Relaxed structures from a DFT study of an O vacancy near the interface of HfO2/SiO2 on Si(110)

They can include metastable forms and reference structures, such as a clean host or a free molecule. Learned potentials proposed many of the starting structures, and made any amorphous part.

A periodic cell (H4Hf34O129Si122, charge +1, net moment 1 μB), relaxed in r2SCAN:
289
Lattice="10.8885 0 0 0 11.549 0 -0.6497 0.8591 35.8661" pbc="T T T"
Si 2.389 5.875 0.179
Si 8.002 6.033 0.229
Si 6.745 3.985 0.305
Si 1.185 7.939 0.324
Si 6.685 8 0.251
Si 2.516 9.914 0.29
Si 7.888 10.052 0.353
Si 6.482 0.394 0.513
Si 8.08 2.075 0.524
Si 2.564 2.158 0.474
Si 1.09 3.966 0.533
Si 1.197 0.262 0.578
Si 3.92 5.98 2.076
Si 5.352 4.09 2.248
Si 9.32 6 2.236
Si 5.293 7.925 2.179
Si 3.885 9.822 2.229
Si 10.712 7.934 2.274
Si 9.31 9.865 2.275
Si 5.172 0.229 2.395
Si 10.719 0.201 2.447
Si 9.403 2.131 2.427
Si 3.926 2.204 2.366
Si 10.675 4.077 2.436
Si 2.583 6 4.105
Si 6.633 0.201 4.237
Si 6.65 4.092 4.211
Si 8.004 6.01 4.186
Si 1.181 7.905 4.198
Si 6.61 7.904 4.152
Si 2.555 9.811 4.191
Si 7.981 9.82 4.214
Si 1.235 0.204 4.282
Si 7.967 2.139 4.267
Si 2.534 2.176 4.255
Si 1.197 4.105 4.293
Si 5.273 0.209 6.143
Si 10.721 0.204 6.147
Si 3.929 2.148 6.144
Si 5.279 4.076 6.121
Si 3.908 5.99 6.084
Si 9.359 5.997 6.12
Si 5.274 7.901 6.086
Si 10.739 7.903 6.14
Si 3.93 9.823 6.115
Si 9.359 9.821 6.137
Si 9.367 2.141 6.172
Si 10.721 4.078 6.21
Si 1.23 0.199 8.015
Si 6.64 4.057 8.046
Si 7.992 5.988 8.028
Si 6.615 7.894 8.012
Si 6.634 0.211 8.06
Si 2.577 2.136 8.066
Si 8.001 2.136 8.095
Si 1.214 4.056 8.129
Si 2.581 5.969 8.057
Si 1.231 7.908 8.051
Si 2.587 9.827 8.055
Si 7.977 9.816 8.056
Si 9.42 5.994 9.895
Si 5.259 7.883 9.936
Si 10.703 11.731 9.854
Si 3.903 2.138 10.014
Si 9.412 2.125 9.997
Si 5.321 4.026 9.996
Si 3.929 5.93 10.016
Si -0.137 7.918 9.956
Si 3.926 9.825 10.013
Si 9.357 9.819 9.966
Si 5.28 11.756 9.982
Si -0.154 4.073 10.06
Si 1.144 11.727 11.727
Si 2.385 2.165 11.847
Si 6.867 4.012 11.803
Si 8.101 5.986 11.793
Si 6.718 7.868 11.76
Si 1.256 7.862 11.854
Si 2.533 9.836 11.941
Si 8.038 9.819 11.93
Si 6.683 11.772 11.865
Si 8.135 2.053 11.97
Si 2.557 5.936 11.968
Si 1.046 4.067 12.116
Si 5.382 4.093 13.526
Si 5.163 0.428 13.62
Si 3.843 2.334 13.604
Si 5.391 7.993 13.646
Si 4.107 9.91 13.71
Si -0.085 11.672 13.685
Si 4.074 6.002 13.781
Si 9.298 5.979 13.8
Si -0.063 7.766 13.757
Si 9.505 9.667 13.814
Si 9.29 1.877 14.078
Si 10.482 3.985 14.149
O 1.285 11.761 14.664
H 5.852 0.666 14.893
H 8.316 6.202 14.901
O 6.365 8.311 14.936
O 3.291 2.78 15.136
O 5.638 3.961 15.203
O 0.841 7.796 15.168
O 8.3 1.422 15.349
O 3.503 5.482 15.28
O 8.786 9.301 15.271
O 3.845 9.67 15.334
O 0.295 4.228 15.665
Si 4.108 4.042 15.831
Si 7.302 9.182 15.906
O 6.88 10.74 16.121
Si 1.288 11.486 16.242
O 0.433 10.125 16.449
Si 7.677 0.541 16.57
Si 0.931 8.585 16.561
Si 3.463 9.843 16.866
O 0.565 1.151 16.966
O 2.724 11.29 16.954
Si -0.082 4.477 17.202
O 2.433 8.615 17.166
O 7.221 8.407 17.316
O 6.616 1.424 17.447
O 4.052 3.949 17.429
O 9.456 5.365 17.388
O 8.845 11.62 17.606
O -0.03 7.949 17.674
O 10.432 3.14 18.034
O 1.118 5.193 18.041
O 4.571 9.804 18.053
Si 0.506 1.904 18.364
Si 8.682 5.708 18.737
O 7.087 5.814 18.673
Si 6.577 1.766 19.026
O 1.953 2.327 18.992
Hf 6.867 7.87 19.13
O 9.003 7.287 19.184
Si 10.508 7.954 19.224
Hf 3.671 3.684 19.327
O 7.376 3.109 19.363
Hf 9.169 11.095 19.453
O -0.059 0.966 19.602
O 5.046 2.02 19.606
Si 1.281 5.507 19.643
O 4.791 7.75 19.6
Si 4.229 9.317 19.58
O 7.759 9.559 19.811
O 7.269 0.546 19.899
O 2.863 5.547 19.927
O 0.598 6.94 20.012
O 10.412 9.395 19.96
O 2.717 9.572 20.024
O 9.019 4.96 20.14
O 0.607 4.335 20.531
O 5.059 4.721 20.477
Hf 7.018 4.489 20.735
O 5.232 9.952 20.691
Hf 1.652 1.446 21.008
O 3.082 2.892 21.146
O 6.689 6.666 21.054
Hf 4.492 6.546 21.406
O 3.211 11.858 21.363
Hf 6.938 10.638 21.498
O 9.046 11.228 21.501
Hf 4.681 1.837 21.77
Hf 10.125 4.67 21.953
O 3.117 7.903 22.006
Hf 2.513 9.94 22.004
O 0.76 11.16 21.967
O 6.399 2.991 22.079
O 9.562 7.348 22.111
Hf 9.998 9.367 22.188
O 9.541 2.826 22.641
O 8.054 4.951 22.609
O 7.807 9.134 22.568
O 5.773 11.872 22.554
O 1.116 2.066 22.83
Hf 7.729 7.08 22.81
O 3.485 5.571 22.921
O 0.955 8.733 22.877
O 0.553 5.515 23.058
Hf 10.264 0.82 23.221
O 5.612 7.339 23.207
Hf 1.801 6.979 23.433
O 3.814 1.876 23.565
Hf 7.683 2.813 23.666
O 3.802 10.095 23.652
O 8.35 0.943 23.927
O 9.822 10.423 23.856
Hf 4.907 11.846 24.547
Hf 4.935 8.683 24.572
O 6.312 10.232 24.598
Hf 2.084 2.181 24.7
O 6.115 1.949 24.757
Hf 4.091 5.404 24.819
O 8.331 6.829 24.802
O 3.297 7.36 24.84
O 0.262 1.091 25.016
O 2.634 4.071 25.087
Hf 8.32 10.585 25.344
O 0.737 6.76 25.434
O 7.816 3.725 25.493
O 3.108 12.14 25.508
O 5.674 6.922 25.91
O 9.847 9.279 26.036
Hf 7.22 5.56 26.1
Hf 9.839 7.411 26.116
O 8.884 12.037 26.483
O 4.651 9.335 26.587
Hf 6.296 2.447 26.717
O 5.392 11.948 26.676
O 3.626 5.687 26.848
O 1.584 2.092 26.93
O 7.429 9.748 26.975
Hf -0.103 12.107 27.053
Hf 1.591 6 27.178
O 4.319 2.644 27.291
O 6.034 4.436 27.255
O 8.558 6.279 27.396
Hf 3.251 0.833 27.536
Hf 4.469 7.531 27.529
O 0.071 4.711 27.625
O 1.689 10.91 27.573
O 2.488 7.819 27.829
Hf 5.911 10.323 27.945
O 0.021 7.337 27.972
Hf 1.032 9.189 28.423
O -0.484 1.787 28.492
O 6.835 2.026 28.531
Hf 4.296 4.308 28.483
O 10.234 10.457 28.476
Hf 0.989 3.061 28.71
O 2.364 4.664 28.664
O 4.943 6.161 29.042
O 5.478 8.617 28.962
Hf 9.7 5.679 29.071
O 4.345 11.51 29.069
O 2.571 1.868 29.356
O 7.82 11.428 29.408
O 8.16 4.708 29.817
Si 9.257 10.701 29.752
Si 7.244 1.34 29.919
O 0.087 4.353 30.169
O 4.636 3.392 30.315
O 1.537 9.11 30.257
O 8.771 9.283 30.264
O 9.721 6.94 30.568
Hf 4.061 1.208 30.661
O 8.336 2.256 30.657
Hf 5.331 7.26 30.69
O 10.124 11.53 30.812
O 6.007 1.065 30.903
Si 8.116 3.789 31.154
O 7.178 7.459 31.231
Si 8.693 7.996 31.224
O 3.908 8.451 31.263
O 0.339 2.297 31.634
Si 2.335 8.51 31.559
Si -0.004 3.886 31.744
Si 5.13 4.093 31.744
O 4.764 5.643 31.738
O 6.724 3.926 31.943
O 1.778 7.027 31.89
Si -0.351 0.878 32.082
O 3.24 11.768 32.133
O 9.343 4.132 32.173
O 1.075 4.649 32.667
O 9.075 8.481 32.711
O 4.351 3.095 32.789
O 2.071 9.448 32.832
O 9.2 1.135 32.936
O 0.749 11.652 32.946
Si 1.256 6.196 33.174
Si 2.22 11.027 33.156
O -0.221 6.65 33.61
Si 9.585 7.752 34.052
Si 4.32 3.056 34.437
Si 8.966 1.166 34.526
O 2.242 6.419 34.456
O 2.658 11.094 34.717
O 8.378 6.984 34.801
O 2.78 3.068 34.919
O 5.096 4.413 34.901
H 5.126 8.849 34.928
O 8.197 11.343 34.933
O 5.026 1.696 34.975
O 8.169 2.513 34.953
O -0.605 8.87 34.982
O -0.454 1.256 35.158
H -0.498 4.661 35.251

A periodic cell (H4Hf34O129Si122), relaxed in r2SCAN:
289
Lattice="10.8885 0 0 0 11.549 0 -0.6497 0.8591 35.8661" pbc="T T T"
Si 2.402 5.867 0.173
Si 6.707 7.988 0.247
Si 6.76 3.978 0.332
Si 8.021 6.017 0.253
Si 1.187 7.927 0.325
Si 2.539 9.888 0.263
Si 7.902 10.049 0.324
Si 6.495 0.39 0.51
Si 2.58 2.149 0.459
Si 8.097 2.065 0.511
Si 1.103 3.956 0.527
Si 1.219 0.244 0.559
Si 3.929 5.973 2.076
Si 5.306 7.919 2.174
Si 3.89 9.812 2.223
Si 5.357 4.08 2.262
Si 9.336 5.99 2.254
Si 10.725 7.925 2.282
Si 9.326 9.86 2.257
Si 5.183 0.218 2.392
Si 10.754 0.184 2.445
Si 9.428 2.112 2.413
Si 3.933 2.192 2.362
Si 10.692 4.065 2.434
Si 2.592 5.993 4.106
Si 6.641 0.192 4.235
Si 6.661 4.08 4.218
Si 8.011 6.002 4.196
Si 1.191 7.898 4.206
Si 6.619 7.898 4.151
Si 2.568 9.801 4.194
Si 7.995 9.814 4.202
Si 1.247 0.193 4.292
Si 7.984 2.127 4.254
Si 2.545 2.165 4.255
Si 1.208 4.095 4.294
Si 5.282 0.202 6.144
Si 3.937 2.139 6.146
Si 5.288 4.066 6.127
Si 3.916 5.982 6.085
Si 9.364 5.99 6.128
Si 5.284 7.894 6.087
Si 10.744 7.897 6.147
Si 3.938 9.816 6.121
Si 9.362 9.814 6.135
Si 10.726 0.196 6.151
Si 9.371 2.132 6.17
Si 10.727 4.07 6.21
Si 1.231 0.192 8.022
Si 7.995 5.983 8.035
Si 6.616 7.888 8.018
Si 6.636 0.204 8.064
Si 2.579 2.129 8.066
Si 8.006 2.129 8.097
Si 1.216 4.049 8.131
Si 6.643 4.051 8.053
Si 2.584 5.963 8.058
Si 1.233 7.902 8.06
Si 2.591 9.821 8.061
Si 7.98 9.809 8.058
Si 9.42 5.991 9.901
Si 5.257 7.879 9.942
Si 10.703 11.723 9.861
Si 3.9 2.131 10.016
Si 9.412 2.119 10.004
Si 5.318 4.02 10.001
Si 3.926 5.926 10.02
Si -0.134 7.915 9.967
Si 3.922 9.821 10.024
Si 9.354 9.813 9.973
Si 5.28 11.749 9.986
Si -0.155 4.068 10.063
Si 1.134 11.718 11.741
Si 2.373 2.159 11.842
Si 6.864 4.008 11.806
Si 8.096 5.984 11.796
Si 6.712 7.866 11.769
Si 1.25 7.86 11.872
Si 8.039 9.813 11.942
Si 6.681 11.766 11.868
Si 8.131 2.049 11.978
Si 2.55 5.933 11.968
Si 2.534 9.833 11.96
Si 1.038 4.062 12.12
Si 5.373 4.091 13.522
Si 5.159 0.432 13.621
Si 3.833 2.332 13.592
Si 5.389 7.991 13.663
Si 4.11 9.913 13.735
Si -0.102 11.673 13.698
Si 4.067 6.001 13.779
Si 9.288 5.974 13.803
Si -0.069 7.759 13.781
Si 9.496 9.66 13.841
Si 9.268 1.871 14.099
Si 10.465 3.979 14.156
O 1.268 11.783 14.669
H 5.851 0.7 14.885
H 8.298 6.194 14.896
O 6.365 8.292 14.949
O 3.274 2.779 15.116
O 5.621 3.955 15.195
O 0.829 7.772 15.192
O 3.489 5.477 15.267
O 8.771 9.285 15.287
O 8.28 1.424 15.368
O 3.859 9.684 15.358
O 0.278 4.231 15.661
Si 4.089 4.036 15.828
Si 7.284 9.18 15.931
O 6.861 10.743 16.09
Si 1.263 11.49 16.248
O 0.425 10.116 16.418
Si 7.649 0.534 16.591
Si 0.923 8.582 16.579
Si 3.453 9.862 16.889
O 0.516 1.134 16.977
O 2.702 11.303 16.951
Si -0.113 4.483 17.2
O 2.429 8.626 17.17
O 7.189 8.436 17.347
O 4.024 3.94 17.416
O 9.423 5.373 17.362
O 6.576 1.403 17.46
O 8.809 11.595 17.618
O -0.035 7.969 17.701
O 10.404 3.14 18.015
O 1.083 5.212 18.026
O 4.55 9.843 18.079
Si 0.469 1.902 18.375
Si 8.65 5.722 18.717
O 7.057 5.835 18.654
Si 6.537 1.765 19.043
O 1.923 2.311 18.982
O 8.978 7.296 19.173
Hf 6.836 7.878 19.175
O 7.336 3.118 19.335
Hf 3.647 3.689 19.328
Si 10.48 7.961 19.251
Hf 9.122 11.094 19.488
O -0.11 0.978 19.611
O 5.008 2.026 19.62
Si 1.251 5.503 19.636
O 4.759 7.781 19.608
Si 4.209 9.351 19.611
O 7.236 0.55 19.914
O 2.833 5.553 19.903
O 7.723 9.559 19.863
O 0.562 6.93 20.024
O 10.382 9.401 19.985
O 2.697 9.626 20.041
O 8.998 4.956 20.102
O 0.579 4.311 20.493
O 5.031 4.726 20.461
Hf 6.994 4.496 20.723
O 5.211 9.973 20.723
Hf 1.614 1.469 21.031
O 3.033 2.927 21.13
O 6.657 6.67 21.053
Hf 4.458 6.556 21.418
O 3.177 11.909 21.448
O 9.002 11.229 21.52
Hf 6.9 10.661 21.564
Hf 4.638 1.925 21.816
Hf 10.099 4.658 21.928
O 6.4 2.99 22.042
O 3.075 7.909 22.003
Hf 2.468 9.961 22.034
O 0.728 11.201 21.978
O 9.494 7.376 22.117
Hf 9.947 9.377 22.23
O 9.511 2.841 22.647
O 8.065 4.954 22.555
O 7.756 9.148 22.634
O 5.694 11.916 22.558
O 1.098 2.13 22.841
O 3.459 5.545 22.903
Hf 7.678 7.053 22.857
O 0.918 8.742 22.88
O 0.538 5.519 23.002
Hf 10.234 0.86 23.247
O 5.545 7.369 23.186
Hf 1.768 6.974 23.446
O 3.807 2.103 23.623
Hf 7.635 2.866 23.691
O 3.747 10.112 23.669
O 8.315 0.97 23.906
O 9.815 10.474 23.874
Hf 4.837 11.885 24.538
Hf 4.906 8.704 24.588
O 6.249 10.276 24.605
Hf 2.023 2.309 24.728
O 6.135 1.891 24.785
Hf 4.218 5.477 24.75
O 8.329 6.758 24.79
O 3.289 7.369 24.844
O 0.25 1.182 25.021
O 2.372 4.319 25.241
O 3.025 0.677 25.441
O 0.682 6.796 25.367
Hf 8.272 10.619 25.352
O 7.896 3.627 25.568
O 5.687 6.975 25.893
Hf 7.183 5.461 26.043
O 9.704 9.259 25.989
Hf 9.797 7.393 26.136
O 8.904 12.061 26.472
O 4.567 9.316 26.593
O 5.249 11.915 26.644
Hf 6.343 2.412 26.728
O 3.822 5.574 26.796
Hf 1.722 5.692 26.823
O 1.59 2.121 26.933
O 7.368 9.873 27.013
Hf -0.094 12.113 27.055
O 4.35 2.646 27.249
O 6.187 4.361 27.4
O 8.542 6.257 27.379
Hf 3.229 0.841 27.494
Hf 4.433 7.471 27.505
O 1.725 10.881 27.482
O 0.112 4.695 27.566
O 2.428 7.627 27.635
Hf 5.779 10.316 27.919
O -0.117 7.439 27.992
Hf 1.09 9.093 28.315
O -0.456 1.777 28.507
O 6.821 1.765 28.501
Hf 4.367 4.279 28.471
O 2.42 4.593 28.528
O 10.333 10.476 28.46
Hf 1.013 3.061 28.738
Hf 9.76 5.734 28.994
O 5.383 8.611 28.959
O 4.902 6.16 29.062
O 4.325 11.507 29.064
O 2.595 1.864 29.35
O 7.975 11.366 29.593
O 8.228 4.706 29.756
Si 9.434 10.683 29.797
Si 7.299 1.255 29.946
O 0.163 4.398 30.142
O 1.693 9.02 30.128
O 4.674 3.372 30.325
O 9.079 9.223 30.295
Hf 4.1 1.203 30.639
O 8.351 2.263 30.618
O 9.757 6.82 30.65
Hf 5.354 7.288 30.67
O -0.548 11.504 30.849
O 6.039 1.02 30.922
Si 8.161 3.806 31.089
O 7.218 7.54 31.117
Si 8.771 7.953 31.216
O 3.975 8.466 31.387
Si 2.381 8.52 31.522
O 0.393 2.342 31.6
Si 0.035 3.931 31.706
Si 5.183 4.104 31.731
O 4.821 5.654 31.739
O 6.778 3.944 31.906
O 1.813 7.051 31.902
Si -0.255 0.921 32.093
O 9.379 4.134 32.132
O 3.296 11.783 32.143
O 1.103 4.67 32.667
O 9.04 8.417 32.744
O 1.978 9.516 32.72
O 4.408 3.125 32.802
O 9.262 1.149 32.915
Si 2.259 11.05 33.144
O 0.837 11.803 33.061
Si 1.294 6.212 33.172
O -0.172 6.658 33.655
Si 9.594 7.724 34.072
Si 4.345 3.071 34.435
Si 8.962 1.173 34.492
O 2.281 6.421 34.465
O 2.725 11 34.708
O 8.418 6.926 34.847
O 8.146 2.514 34.917
O 2.801 3.075 34.913
O 5.106 4.423 34.935
H 5.147 8.82 34.926
O 8.183 11.349 34.887
O 5.034 1.705 34.985
O -0.626 8.864 35.008
O -0.5 1.27 35.208
H -0.492 4.645 35.254

A periodic cell (H4Hf34O129Si122, charge +2), relaxed in HSE06:
289
Lattice="10.8885 0 0 0 11.549 0 -0.6497 0.8591 35.8661" pbc="T T T"
Si 2.394 5.895 0.214
Si 6.773 4.006 0.34
Si 8.031 6.045 0.287
Si 1.184 7.957 0.31
Si 6.734 8.026 0.269
Si 2.557 9.914 0.264
Si 7.931 10.091 0.344
Si 6.522 0.428 0.515
Si 2.616 2.187 0.479
Si 1.263 0.276 0.588
Si 8.121 2.104 0.56
Si 1.118 3.979 0.57
Si 3.946 6.004 2.096
Si 5.331 7.944 2.194
Si 3.918 9.834 2.224
Si 5.369 4.106 2.269
Si 9.35 6.02 2.279
Si 10.731 7.961 2.278
Si 9.339 9.898 2.279
Si 5.203 0.246 2.396
Si 3.953 2.219 2.388
Si 10.768 0.22 2.458
Si 9.436 2.145 2.465
Si 10.7 4.094 2.471
Si 2.607 6.022 4.124
Si 6.673 4.108 4.23
Si 8.024 6.029 4.219
Si 1.205 7.927 4.203
Si 6.635 7.925 4.175
Si 2.586 9.829 4.198
Si 8.007 9.842 4.222
Si 1.263 0.219 4.307
Si 6.651 0.216 4.251
Si 2.558 2.191 4.277
Si 7.988 2.152 4.295
Si 1.225 4.123 4.321
Si 5.299 4.091 6.14
Si 3.929 6.007 6.104
Si 9.379 6.015 6.147
Si 5.295 7.919 6.109
Si 10.758 7.922 6.149
Si 3.948 9.839 6.138
Si 5.29 0.224 6.159
Si 10.74 0.219 6.169
Si 3.95 2.164 6.166
Si 9.386 2.155 6.2
Si 10.739 4.094 6.233
Si 9.377 9.838 6.152
Si 1.245 0.213 8.042
Si 6.63 7.911 8.04
Si 6.648 0.223 8.078
Si 8.017 2.147 8.123
Si 2.589 2.151 8.085
Si 6.658 4.072 8.066
Si 2.594 5.985 8.075
Si 8.007 6.005 8.052
Si 1.245 7.924 8.064
Si 2.6 9.842 8.082
Si 7.994 9.831 8.073
Si 1.227 4.07 8.153
Si 9.432 6.011 9.918
Si -0.165 11.74 9.89
Si 9.423 2.13 10.031
Si 3.912 2.151 10.033
Si 5.326 4.039 10.008
Si 3.937 5.945 10.035
Si -0.121 7.934 9.972
Si 5.266 7.901 9.962
Si 9.371 9.833 9.985
Si 5.285 11.767 9.995
Si -0.149 4.083 10.082
Si 3.931 9.84 10.053
Si 6.872 4.025 11.81
Si 8.097 6.003 11.806
Si 6.718 7.891 11.792
Si 1.156 11.738 11.777
Si 2.398 2.177 11.871
Si 1.27 7.879 11.874
Si 8.047 9.836 11.947
Si 6.675 11.774 11.882
Si 8.125 2.059 11.997
Si 2.559 5.945 11.984
Si 2.555 9.849 12.008
Si 1.052 4.073 12.133
Si 5.394 4.099 13.539
Si 3.86 2.338 13.628
Si 5.169 0.424 13.656
Si 5.398 7.99 13.692
Si -0.089 11.706 13.731
Si 4.081 6.001 13.79
Si 9.296 5.984 13.804
Si -0.073 7.773 13.758
Si 9.508 9.685 13.839
Si 4.115 9.905 13.821
Si 9.252 1.891 14.119
Si 10.476 3.993 14.154
O 1.282 11.85 14.715
H 5.898 0.713 14.896
H 8.328 6.198 14.918
O 6.374 8.265 14.994
O 3.321 2.788 15.166
O 5.659 3.983 15.219
O 0.822 7.784 15.182
O 3.52 5.493 15.297
O 8.775 9.309 15.291
O 8.254 1.448 15.403
O 3.875 9.666 15.465
O 0.294 4.25 15.674
Si 4.132 4.059 15.835
Si 7.301 9.172 15.931
O 6.86 10.723 16.146
Si 1.286 11.509 16.276
O 0.428 10.147 16.394
Si 0.883 8.608 16.545
Si 7.591 0.558 16.593
O 0.531 1.124 17.05
Si 3.419 9.816 16.98
O 2.691 11.271 17.047
Si -0.051 4.516 17.205
O 2.351 8.611 17.233
O 4.066 3.974 17.443
O 9.515 5.44 17.425
O 7.218 8.429 17.371
O 6.469 1.352 17.492
O -0.151 8.054 17.645
O 8.746 11.691 17.673
O 10.441 3.193 18.047
O 1.163 5.224 18.042
O 4.459 9.728 18.242
Si 0.451 1.925 18.409
O 7.123 5.805 18.699
Si 8.721 5.737 18.764
O 1.904 2.351 19.04
Si 6.465 1.742 19.059
Hf 6.867 7.87 19.166
Si 10.472 8.037 19.2
O 7.309 3.082 19.283
Hf 3.604 3.744 19.304
O 8.992 7.316 19.259
Hf 8.989 11.155 19.509
Si 1.321 5.63 19.62
O -0.133 1.033 19.671
O 4.956 2.054 19.695
Si 4.221 9.237 19.784
O 2.89 5.592 19.939
O 0.646 7.076 19.935
O 4.879 7.732 19.857
O 7.595 9.627 19.874
O 7.143 0.562 19.994
O 10.298 9.448 19.986
O 9.05 4.966 20.156
O 2.7 9.37 20.28
O 0.61 4.52 20.555
O 5.045 4.626 20.561
Hf 7.066 4.469 20.652
O 5.105 10.006 20.919
Hf 1.586 1.522 21.037
O 6.751 6.537 21.115
O 2.951 3.003 21.189
O 3.128 11.981 21.514
O 8.958 11.301 21.572
Hf 4.685 6.366 21.742
Hf 6.833 10.637 21.699
Hf 4.639 2.17 21.832
O 6.507 3.019 22.009
Hf 10.247 4.931 22.015
O 0.669 11.145 21.988
Hf 2.495 10.077 22.106
O 9.76 7.168 22.204
Hf 10.013 9.386 22.169
O 7.971 8.999 22.344
O 5.65 0.576 22.533
O 9.619 2.916 22.6
O 3.317 7.681 22.563
O 8.129 4.97 22.659
Hf 7.834 7.061 22.837
O 1.042 1.984 22.911
O 0.975 8.838 22.968
O 0.888 5.52 23.097
O 5.815 7.454 23.148
Hf 10.137 0.831 23.167
O 4.64 5.002 23.387
Hf 7.813 3.027 23.547
O 3.811 10.2 23.658
O 3.754 2.235 23.76
Hf 1.659 7.16 23.787
O 9.584 10.424 23.815
O 8.256 1.111 24.011
O 6.415 10.274 24.094
Hf 4.707 8.518 24.387
Hf 4.995 11.875 24.449
O 5.997 2.408 24.727
Hf 1.868 1.994 24.797
O 8.402 6.918 24.841
O 0.119 0.875 25.004
Hf 4.372 3.914 25.026
O 3.188 7.435 25.146
O 2.222 3.953 25.262
Hf 8.165 10.729 25.301
O 8.13 3.794 25.409
O 3.17 12.044 25.438
O 0.502 6.903 25.541
O 5.841 6.945 25.847
Hf 7.332 5.639 26.106
O 9.974 9.721 26.138
O 6.12 11.813 26.215
Hf 9.702 7.794 26.292
O 4.661 9.316 26.365
O 8.684 0.748 26.535
Hf 7.077 2.138 26.495
O 3.83 5.321 26.546
O 6.027 4.152 26.706
O 7.488 9.47 26.731
Hf 1.749 5.488 26.767
O 1.416 1.868 26.902
O 4.155 2.489 26.925
Hf -0.194 11.883 27.072
Hf 4.367 7.293 27.214
O 8.537 6.343 27.441
Hf 3.099 0.74 27.472
O 1.676 10.756 27.471
O 0.131 4.659 27.629
O 2.363 7.371 27.719
Hf 5.901 10.089 27.706
O -0.281 7.587 28.081
Hf 4.48 4.025 28.248
O 2.504 4.307 28.348
O 6.692 2.119 28.44
Hf 1.125 9.007 28.381
O -0.489 1.656 28.489
O 10.333 10.389 28.612
O 5.015 5.962 28.716
O 5.372 8.451 28.692
O 4.489 11.449 28.727
Hf 0.936 2.955 28.784
Hf 9.806 5.78 29.059
O 7.936 11.474 29.222
O 2.542 1.658 29.281
O 8.262 4.696 29.662
Si 7.25 1.32 29.755
Si 9.274 10.687 29.802
O 0.205 4.42 30.14
O 4.6 3.185 30.222
O 1.693 8.981 30.181
O 8.648 9.328 30.333
Hf 5.319 7.116 30.43
Hf 4.129 1.057 30.512
O 8.314 2.247 30.51
O 9.677 6.958 30.612
O 6.056 0.906 30.741
O 10.082 11.512 30.894
Si 8.135 3.785 30.998
O 7.108 7.4 31.076
Si 8.601 7.986 31.233
O 4.005 8.326 31.185
O 4.692 5.521 31.442
O 0.355 2.322 31.478
Si 2.444 8.435 31.53
Si 5.106 3.997 31.607
Si 0.016 3.914 31.701
O 6.715 3.926 31.725
O 1.844 6.991 31.921
O 9.34 4.119 32.041
Si -0.301 0.919 32.075
O 3.343 11.733 32.054
O 1.045 4.642 32.689
O 2.165 9.46 32.725
O 4.411 3.123 32.783
O 8.907 8.411 32.75
O 0.867 11.727 32.869
O 9.298 1.261 32.959
Si 2.302 11.026 33.1
Si 1.255 6.194 33.198
O -0.229 6.679 33.551
Si 9.564 7.737 34.062
Si 4.381 3.103 34.436
O 2.22 6.418 34.484
Si 9.026 1.219 34.552
O 2.69 11.064 34.668
O 2.845 3.119 34.931
O 5.162 4.452 34.902
O 8.431 6.94 34.878
O -0.588 8.869 34.943
H 5.18 8.858 34.945
O 8.228 11.403 34.916
O 5.078 1.74 34.972
O 8.251 2.565 35.004
O -0.39 1.241 35.169
H -0.459 4.696 35.277
